Relaxed structures: P63/mcm Zr5Si3(10-10) on P4/nmm LaOCl(001)

3 cells of Zr5Si3(10-10) on 8 of LaOCl(001), with [1-210] along [100]; the film is strained by +2.7% and −1.6% in the plane and −0.4% along its normal. The learned potential PET-MAD placed the film on the substrate, for up to three pairs of terminations. DFT then relaxed up to 6 Å on each side of the interface, with the rest of the substrate held and the rest of the film rigid, and the same atoms of each slab alone.

The strained slab of P63/mcm Zr5Si3(10-10) alone (36 Si and 60 Zr atoms), relaxed in r2SCAN+rVV10:
96
Lattice="8.1982 0 0 0 16.3965 0 0 0 25.6" pbc="T T F"
Si 1.469 2.714 6.729
Si 6.427 5.447 6.728
Si 1.469 8.179 6.729
Si 6.427 10.912 6.728
Si 1.469 13.645 6.729
Si 6.427 16.378 6.728
Zr 3.948 1.348 7.075
Zr 3.948 4.08 7.075
Zr 3.948 6.813 7.075
Zr 3.948 9.545 7.075
Zr 3.948 12.279 7.075
Zr 3.948 15.011 7.075
Zr 7.03 2.714 7.585
Zr 0.865 5.446 7.587
Zr 7.03 8.179 7.585
Zr 0.865 10.912 7.587
Zr 7.03 13.645 7.585
Zr 0.865 16.377 7.587
Si 4.913 2.714 9.346
Si 2.983 5.447 9.346
Si 4.913 8.18 9.346
Si 2.983 10.912 9.346
Si 4.913 13.645 9.346
Si 2.983 16.378 9.346
Zr 1.998 2.714 9.387
Zr 5.899 5.447 9.386
Zr 1.998 8.179 9.387
Zr 5.899 10.912 9.386
Zr 1.998 13.645 9.387
Zr 5.899 16.378 9.386
Zr 7.033 2.715 11.087
Zr 0.863 5.448 11.087
Zr 7.033 8.181 11.087
Zr 0.863 10.913 11.087
Zr 7.033 13.646 11.087
Zr 0.864 16.379 11.087
Zr 3.948 1.347 11.66
Zr 3.95 4.08 11.66
Zr 3.948 6.812 11.66
Zr 3.95 9.545 11.66
Zr 3.948 12.278 11.66
Zr 3.95 15.011 11.66
Si 1.447 2.716 12.034
Si 6.448 5.45 12.033
Si 1.447 8.181 12.034
Si 6.448 10.915 12.033
Si 1.447 13.647 12.034
Si 6.448 16.381 12.033
Si 5.546 2.716 13.567
Si 2.348 5.446 13.567
Si 5.546 8.182 13.567
Si 2.348 10.911 13.567
Si 5.546 13.647 13.567
Si 2.348 16.377 13.567
Zr 8.047 1.347 13.943
Zr 8.047 4.08 13.943
Zr 8.047 6.813 13.943
Zr 8.047 9.546 13.943
Zr 8.047 12.278 13.943
Zr 8.047 15.011 13.943
Zr 2.917 2.712 14.506
Zr 4.976 5.445 14.507
Zr 2.917 8.178 14.506
Zr 4.976 10.911 14.507
Zr 2.917 13.643 14.506
Zr 4.976 16.376 14.507
Zr 6.06 2.712 16.208
Zr 1.836 5.445 16.209
Zr 6.06 8.178 16.208
Zr 1.836 10.911 16.209
Zr 6.06 13.643 16.208
Zr 1.836 16.376 16.209
Si 0.814 2.714 16.26
Si 7.081 5.447 16.261
Si 0.814 8.18 16.26
Si 7.081 10.912 16.261
Si 0.814 13.645 16.26
Si 7.081 16.378 16.261
Zr 2.912 2.718 18.027
Zr 4.983 5.446 18.032
Zr 2.912 8.184 18.027
Zr 4.983 10.912 18.032
Zr 2.912 13.649 18.027
Zr 4.983 16.377 18.032
Zr 8.045 1.348 18.508
Zr 8.047 4.083 18.509
Zr 8.045 6.813 18.508
Zr 8.047 9.549 18.509
Zr 8.045 12.279 18.508
Zr 8.047 15.014 18.509
Si 5.555 2.714 18.859
Si 2.339 5.449 18.859
Si 5.555 8.179 18.859
Si 2.339 10.915 18.859
Si 5.555 13.645 18.859
Si 2.339 16.38 18.859
